Relaxed structures from a DFT study of these cases:
- atomic O on the Pd(100) surface; 1.6 O atoms/nm²
- subsurface interstitial O under the Pd(100) surface; 1.6 O atoms/nm²
- inward diffusion of O at the Pd(100) surface; 1.6 O atoms/nm²
- outward diffusion of O at the Pd(100) surface; 1.6 O atoms/nm²
- the transition state for diffusion of O into the Pd(100) surface; 1.6 O atoms/nm²

They can include metastable forms, forms that only their symmetry keeps from distorting, and reference structures, such as a clean host or a free molecule. Many lattices were held, and may come from another functional. Learned potentials proposed many of the starting structures, and made any amorphous part.

A slab (1 O and 48 Pd atoms), relaxed in rev-vdW-DF2 with the first 16 atoms held:
49
Lattice="7.8173 0 0 0 7.8173 0 0 0 23.3" pbc="T T F"
Pd 0 0 5.5
Pd 3.909 0 5.5
Pd 1.954 1.954 5.5
Pd 5.863 1.954 5.5
Pd 0 3.909 5.5
Pd 3.909 3.909 5.5
Pd 1.954 5.863 5.5
Pd 5.863 5.863 5.5
Pd 1.954 0 7.454
Pd 5.863 0 7.454
Pd 0 1.954 7.454
Pd 3.909 1.954 7.454
Pd 1.954 3.909 7.454
Pd 5.863 3.909 7.454
Pd 0 5.863 7.454
Pd 3.909 5.863 7.454
Pd 0 0 9.392
Pd 3.909 0 9.405
Pd 1.956 1.956 9.398
Pd 5.861 1.956 9.398
Pd 0 3.909 9.405
Pd 3.909 3.909 9.408
Pd 1.956 5.861 9.398
Pd 5.861 5.861 9.398
Pd 1.961 0 11.35
Pd 5.857 0 11.349
Pd 0 1.961 11.349
Pd 0 5.856 11.349
Pd 3.909 1.949 11.357
Pd 1.949 3.909 11.357
Pd 5.868 3.908 11.357
Pd 3.909 5.868 11.357
Pd 0 0 13.236
Pd 1.964 1.963 13.303
Pd 5.854 1.963 13.303
Pd 3.909 3.908 13.297
Pd 1.964 5.854 13.303
Pd 5.854 5.854 13.303
Pd 3.909 0 13.357
Pd 0 3.909 13.357
Pd 1.95 0 15.271
Pd 5.869 0 15.272
Pd 0.001 1.95 15.272
Pd 3.909 1.966 15.258
Pd 1.968 3.909 15.258
Pd 5.851 3.908 15.258
Pd 0.001 5.867 15.272
Pd 3.91 5.851 15.258
O 0.001 0 16.15

A slab (1 O and 48 Pd atoms), relaxed in rev-vdW-DF2 with the first 16 atoms held:
49
Lattice="7.8173 0 0 0 7.8173 0 0 0 23.3" pbc="T T F"
Pd 0 0 5.5
Pd 3.909 0 5.5
Pd 1.954 1.954 5.5
Pd 5.863 1.954 5.5
Pd 0 3.909 5.5
Pd 3.909 3.909 5.5
Pd 1.954 5.863 5.5
Pd 5.863 5.863 5.5
Pd 1.954 0 7.454
Pd 5.863 0 7.454
Pd 0 1.954 7.454
Pd 3.909 1.954 7.454
Pd 1.954 3.909 7.454
Pd 5.863 3.909 7.454
Pd 0 5.863 7.454
Pd 3.909 5.863 7.454
Pd 1.952 1.957 9.399
Pd 5.866 1.957 9.402
Pd 0.005 3.914 9.408
Pd 3.906 3.911 9.4
Pd 1.95 5.858 9.407
Pd 5.866 5.861 9.399
Pd 0.002 7.814 9.4
Pd 3.906 7.815 9.403
Pd 3.903 1.959 11.345
Pd 5.869 7.812 11.346
Pd 0.003 1.956 11.351
Pd 1.957 3.906 11.376
Pd 5.865 3.911 11.351
Pd 3.908 5.861 11.351
Pd 7.815 5.866 11.376
Pd 1.952 7.816 11.351
Pd 3.915 0.005 13.279
Pd 7.809 0.001 13.322
Pd 5.858 1.949 13.278
Pd 1.962 1.951 13.322
Pd 3.911 3.9 13.321
Pd 7.779 3.869 13.34
Pd 1.996 5.904 13.339
Pd 5.86 5.87 13.321
O 0.978 4.888 14.801
Pd 1.966 0.035 15.274
Pd 5.786 0.091 15.273
Pd 3.987 1.863 15.272
Pd 7.804 1.918 15.275
Pd 5.819 3.884 15.274
Pd 3.955 5.884 15.273
Pd 2.253 3.62 15.577
Pd 7.51 6.142 15.58

A slab (1 O and 48 Pd atoms), relaxed in rev-vdW-DF2 with the first 16 atoms held:
49
Lattice="7.8173 0 0 0 7.8173 0 0 0 23.3" pbc="T T F"
Pd 0 0 5.5
Pd 3.909 0 5.5
Pd 1.954 1.954 5.5
Pd 5.863 1.954 5.5
Pd 0 3.909 5.5
Pd 3.909 3.909 5.5
Pd 1.954 5.863 5.5
Pd 5.863 5.863 5.5
Pd 1.954 0 7.454
Pd 5.863 0 7.454
Pd 0 1.954 7.454
Pd 3.909 1.954 7.454
Pd 1.954 3.909 7.454
Pd 5.863 3.909 7.454
Pd 0 5.863 7.454
Pd 3.909 5.863 7.454
Pd 5.863 5.863 9.347
Pd 0.01 0.01 9.426
Pd 3.898 0.01 9.426
Pd 1.954 1.954 9.418
Pd 5.862 1.954 9.4
Pd 0.01 3.898 9.426
Pd 3.899 3.898 9.426
Pd 1.954 5.862 9.4
Pd 1.955 0.042 11.439
Pd 5.863 0.148 11.447
Pd 0.042 1.954 11.439
Pd 3.866 1.954 11.439
Pd 5.863 3.76 11.447
Pd 1.955 3.866 11.439
Pd 0.149 5.863 11.447
Pd 3.761 5.863 11.447
O 5.864 5.862 11.443
Pd 0.006 0.006 13.446
Pd 3.903 0.006 13.446
Pd 1.955 1.954 13.442
Pd 0.005 3.903 13.446
Pd 3.904 3.903 13.446
Pd 5.863 1.954 13.468
Pd 1.954 5.863 13.468
Pd 5.863 5.864 13.582
Pd 1.955 0.015 15.389
Pd 5.863 0.038 15.419
Pd 0.015 1.955 15.388
Pd 3.894 1.955 15.389
Pd 1.955 3.894 15.389
Pd 5.863 3.871 15.418
Pd 0.038 5.863 15.418
Pd 3.871 5.863 15.418

A slab (1 O and 48 Pd atoms), relaxed in rev-vdW-DF2 with the first 16 atoms held:
49
Lattice="7.8173 0 0 0 7.8173 0 0 0 23.3" pbc="T T F"
Pd 0 0 5.5
Pd 3.909 0 5.5
Pd 1.954 1.954 5.5
Pd 5.863 1.954 5.5
Pd 0 3.909 5.5
Pd 3.909 3.909 5.5
Pd 1.954 5.863 5.5
Pd 5.863 5.863 5.5
Pd 1.954 0 7.454
Pd 5.863 0 7.454
Pd 0 1.954 7.454
Pd 3.909 1.954 7.454
Pd 1.954 3.909 7.454
Pd 5.863 3.909 7.454
Pd 0 5.863 7.454
Pd 3.909 5.863 7.454
Pd 1.952 1.957 9.4
Pd 5.866 1.957 9.401
Pd 0.005 3.914 9.407
Pd 3.906 3.911 9.4
Pd 1.95 5.858 9.408
Pd 5.866 5.86 9.399
Pd 0.002 7.814 9.401
Pd 3.906 7.814 9.403
Pd 3.907 1.961 11.344
Pd 5.868 7.809 11.344
Pd 0.002 1.956 11.351
Pd 1.956 3.904 11.376
Pd 5.866 3.912 11.351
Pd 3.907 5.858 11.353
Pd 7.815 5.863 11.377
Pd 1.954 7.815 11.351
Pd 3.915 0.006 13.276
Pd 7.809 0.002 13.316
Pd 1.964 1.948 13.317
Pd 5.86 1.947 13.277
Pd 3.911 3.899 13.323
Pd 7.777 3.863 13.347
Pd 1.992 5.898 13.337
Pd 5.863 5.87 13.327
O 0.974 4.893 14.808
Pd 5.729 0.047 15.281
Pd 2.004 0.062 15.273
Pd 4.03 1.911 15.274
Pd 7.766 1.876 15.279
Pd 5.845 3.919 15.278
Pd 3.921 5.851 15.274
Pd 2.186 3.554 15.571
Pd 7.571 6.22 15.576

A slab (1 O and 48 Pd atoms), relaxed in rev-vdW-DF2 with the first 16 atoms held:
49
Lattice="7.8173 0 0 0 7.8173 0 0 0 23.3" pbc="T T F"
Pd 0 0 5.5
Pd 3.909 0 5.5
Pd 1.954 1.954 5.5
Pd 5.863 1.954 5.5
Pd 0 3.909 5.5
Pd 3.909 3.909 5.5
Pd 1.954 5.863 5.5
Pd 5.863 5.863 5.5
Pd 1.954 0 7.454
Pd 5.863 0 7.454
Pd 0 1.954 7.454
Pd 3.909 1.954 7.454
Pd 1.954 3.909 7.454
Pd 5.863 3.909 7.454
Pd 0 5.863 7.454
Pd 3.909 5.863 7.454
Pd 7.806 0.035 9.385
Pd 1.966 1.921 9.385
Pd 5.871 1.963 9.416
Pd 3.943 3.898 9.385
Pd 7.815 3.907 9.426
Pd 1.957 5.866 9.425
Pd 5.829 5.875 9.385
Pd 3.901 7.809 9.417
Pd 2.091 3.774 11.279
Pd 7.681 6 11.279
Pd 1.958 0.009 11.423
Pd 5.825 0.039 11.392
Pd 3.948 1.917 11.392
Pd 7.814 1.948 11.423
Pd 5.856 3.906 11.422
Pd 3.917 5.868 11.423
O 0.978 4.888 12.443
Pd 3.944 0.035 13.428
Pd 7.816 0.015 13.405
Pd 1.958 1.942 13.405
Pd 5.831 1.922 13.427
Pd 3.924 3.908 13.404
Pd 5.85 5.867 13.406
Pd 7.677 3.768 13.599
Pd 2.097 6.007 13.6
Pd 3.904 1.965 15.376
Pd 1.974 3.891 15.353
Pd 7.801 5.882 15.353
Pd 5.873 7.812 15.376
Pd 1.993 0.076 15.454
Pd 7.785 1.883 15.455
Pd 5.794 3.873 15.454
Pd 3.984 5.899 15.455

A slab (1 O and 48 Pd atoms), relaxed in rev-vdW-DF2 with the first 16 atoms held:
49
Lattice="7.8173 0 0 0 7.8173 0 0 0 23.3" pbc="T T F"
Pd 0 0 5.5
Pd 3.909 0 5.5
Pd 1.954 1.954 5.5
Pd 5.863 1.954 5.5
Pd 0 3.909 5.5
Pd 3.909 3.909 5.5
Pd 1.954 5.863 5.5
Pd 5.863 5.863 5.5
Pd 1.954 0 7.454
Pd 5.863 0 7.454
Pd 0 1.954 7.454
Pd 3.909 1.954 7.454
Pd 1.954 3.909 7.454
Pd 5.863 3.909 7.454
Pd 0 5.863 7.454
Pd 3.909 5.863 7.454
Pd 0 0.01 9.4
Pd 3.908 0.003 9.402
Pd 1.957 1.954 9.401
Pd 5.86 1.954 9.401
Pd 0 3.898 9.4
Pd 3.909 3.906 9.402
Pd 1.965 5.863 9.4
Pd 5.852 5.863 9.4
Pd 0 5.863 11.297
Pd 1.968 0.014 11.352
Pd 5.849 0.014 11.352
Pd 0 1.954 11.381
Pd 3.909 1.954 11.374
Pd 1.968 3.894 11.352
Pd 5.849 3.895 11.352
Pd 3.908 5.863 11.381
Pd 0 0.038 13.301
Pd 3.908 0.012 13.342
Pd 1.966 1.954 13.342
Pd 5.851 1.955 13.342
Pd 0 3.871 13.301
Pd 3.908 3.897 13.341
Pd 1.991 5.863 13.3
Pd 5.825 5.863 13.3
O 7.816 5.862 14.153
Pd 1.958 0.003 15.312
Pd 5.859 0.003 15.311
Pd 0 1.954 15.299
Pd 3.908 1.954 15.298
Pd 1.958 3.905 15.312
Pd 5.858 3.905 15.312
Pd 3.908 5.863 15.298
Pd 0 5.864 16.095
